Relaxed structures: I4/mmm In(110) on Pnma Sr3SiO(010)

9 cells of In(110) on 2 of Sr3SiO(010), with [1-1-1] along [10-1]; the film is strained by +1.5% and +0.4% in the plane and −1.6% along its normal. The learned potential PET-MAD placed the film on the substrate, for up to three pairs of terminations. DFT then relaxed up to 6 Å on each side of the interface, with the rest of the substrate held and the rest of the film rigid, and the same atoms of each slab alone.

The interface (In45O20Si20Sr60), relaxed in r2SCAN+rVV10:
145
Lattice="7.1072 7.1204 0 -7.1072 7.1204 0 0 0 50.4" pbc="T T F"
O -3.48 3.911 7.299
O 3.628 3.911 7.299
Sr -1.616 5.002 7.499
Sr -1.616 12.123 7.499
Sr -5.08 5.37 7.551
Sr 2.027 5.37 7.551
Sr -3.637 9.924 9.339
Sr 3.47 9.924 9.339
Sr -0.094 0.596 9.611
Si -3.275 6.901 9.643
Si 3.832 6.901 9.643
Sr -0.094 7.717 9.611
Si 0.224 3.663 9.675
Si 0.224 10.783 9.675
Sr -1.59 5.107 11.767
Sr -5.116 5.496 11.754
Sr 1.991 5.497 11.754
Sr -1.59 12.227 11.767
O 0.019 0.048 12.083
O 0.019 7.168 12.083
O -3.54 10.628 12.15
O 3.568 10.628 12.15
Sr 1.601 1.992 12.431
Sr -1.988 8.699 12.427
Sr 5.12 8.699 12.427
Sr 1.601 9.113 12.431
Si -0.117 3.535 14.626
Sr -3.509 3.958 14.626
Sr 3.598 3.958 14.626
Sr 0.044 6.723 14.626
Si -3.671 7.145 14.626
Si 3.437 7.145 14.626
Si -0.117 10.656 14.626
Sr 0.044 13.843 14.626
Sr 1.6 1.958 16.85
Sr -1.954 8.722 16.85
Sr 5.154 8.722 16.85
Sr 1.6 9.079 16.85
O 0 0 17.14
O -3.554 3.56 17.14
O 3.554 3.56 17.14
O 0 7.12 17.14
Sr -1.6 5.162 17.43
Sr -5.154 5.519 17.43
Sr 1.954 5.519 17.43
Sr -1.6 12.282 17.43
Sr -0.044 0.398 19.655
Si 0.117 3.585 19.655
Si -3.437 7.096 19.655
Si 3.671 7.096 19.655
Sr -0.044 7.518 19.655
Sr -3.598 10.283 19.655
Sr 3.509 10.283 19.655
Si 0.117 10.705 19.655
Sr -1.6 5.162 21.879
Sr -5.154 5.519 21.879
Sr 1.954 5.519 21.879
Sr -1.6 12.282 21.879
O 0 0 22.169
O -3.554 3.56 22.169
O 3.554 3.56 22.169
O 0 7.12 22.169
Sr 1.6 1.958 22.459
Sr -1.954 8.722 22.459
Sr 5.154 8.722 22.459
Sr 1.6 9.079 22.459
Si -0.117 3.535 24.683
Sr -3.509 3.958 24.683
Sr 3.598 3.958 24.683
Sr 0.044 6.723 24.683
Si -3.671 7.145 24.683
Si 3.437 7.145 24.683
Si -0.117 10.656 24.683
Sr 0.044 13.843 24.683
Sr 1.731 8.986 26.84
Sr 5.257 8.803 26.917
Sr 1.714 1.821 27.026
Sr -1.882 8.833 26.983
O -3.534 3.58 27.176
O 3.536 3.572 27.182
O -0.006 7.181 27.224
O -0.017 14.191 27.194
Sr -1.721 12.346 27.339
Sr -1.681 5.266 27.443
Sr 1.804 5.414 27.399
Sr -5.245 5.405 27.483
Si 3.489 7.087 29.332
Si 0.061 3.316 29.367
Si -3.369 7.096 29.551
Si 0.148 10.971 29.637
Sr 6.728 7.174 29.786
Sr 0.231 7.885 29.8
Sr 3.505 10.131 29.782
Sr 3.465 3.602 29.936
Sr -1.291 5.199 31.412
In 0.571 2.498 31.858
O -3.109 3.953 31.898
In -2.846 7.997 31.921
O 3.856 4.363 32.176
Sr -4.94 5.348 32.213
Sr 3.114 6.497 32.483
Sr -1.067 10.945 32.636
In 6.48 7.329 33.259
In 4.525 9.577 33.328
In -4.167 9.997 33.501
In -0.198 7.432 33.591
In 1.735 9.488 34.019
In 0.364 4.461 34.221
In -3.027 6.91 34.676
In 5.216 6.253 35.731
In -5.741 7.221 35.783
In -0.788 2.288 35.901
In -1.893 9.548 35.924
In 0.504 11.429 35.889
In 2.767 4.478 35.992
In -3.434 4.048 36.073
In 2.256 7.456 36.061
In -0.832 6.041 36.493
In -0.957 3.582 38.595
In -3.326 5.955 38.595
In 1.412 5.955 38.595
In -5.696 8.329 38.595
In -0.957 8.329 38.595
In 3.781 8.329 38.595
In -3.326 10.702 38.595
In 1.412 10.702 38.595
In -0.957 13.076 38.595
In -0.956 1.203 40.893
In -3.325 3.577 40.893
In 1.413 3.577 40.893
In -5.694 5.95 40.893
In -0.956 5.95 40.893
In 3.782 5.95 40.893
In -3.325 8.323 40.893
In 1.413 8.323 40.893
In -0.956 10.697 40.893
In -0.956 3.581 43.192
In -3.325 5.954 43.192
In 1.413 5.954 43.192
In -5.694 8.327 43.192
In -0.956 8.327 43.192
In 3.782 8.328 43.192
In -3.325 10.701 43.192
In 1.413 10.701 43.192
In -0.956 13.074 43.192

The strained slab of I4/mmm In(110) alone (In45), relaxed in r2SCAN+rVV10:
45
Lattice="7.1072 7.1204 0 -7.1072 7.1204 0 0 0 22.4" pbc="T T F"
In -0.398 4.289 6.405
In -2.767 6.662 6.405
In 1.971 6.662 6.405
In -5.136 9.036 6.405
In -0.398 9.036 6.405
In 4.341 9.036 6.405
In -2.767 11.409 6.405
In 1.971 11.409 6.405
In -0.398 13.783 6.405
In -0.398 1.916 8.827
In -2.767 4.289 8.827
In 1.971 4.289 8.827
In -5.136 6.663 8.827
In -0.398 6.663 8.827
In 4.34 6.663 8.827
In -2.767 9.036 8.827
In 1.971 9.036 8.827
In -0.398 11.41 8.827
In -0.398 4.289 11.203
In -2.767 6.663 11.203
In 1.971 6.663 11.203
In -5.136 9.036 11.203
In -0.398 9.036 11.203
In 4.34 9.036 11.203
In -2.767 11.409 11.203
In 1.971 11.409 11.203
In -0.398 13.783 11.203
In -0.397 1.91 13.501
In -2.766 4.284 13.501
In 1.972 4.284 13.501
In -5.135 6.657 13.501
In -0.397 6.657 13.501
In 4.342 6.657 13.501
In -2.766 9.031 13.501
In 1.972 9.031 13.501
In -0.397 11.404 13.501
In -0.396 4.288 15.8
In -2.765 6.661 15.8
In 1.973 6.661 15.8
In -5.135 9.035 15.8
In -0.396 9.035 15.8
In 4.342 9.035 15.8
In -2.765 11.408 15.8
In 1.973 11.408 15.8
In -0.396 13.782 15.8
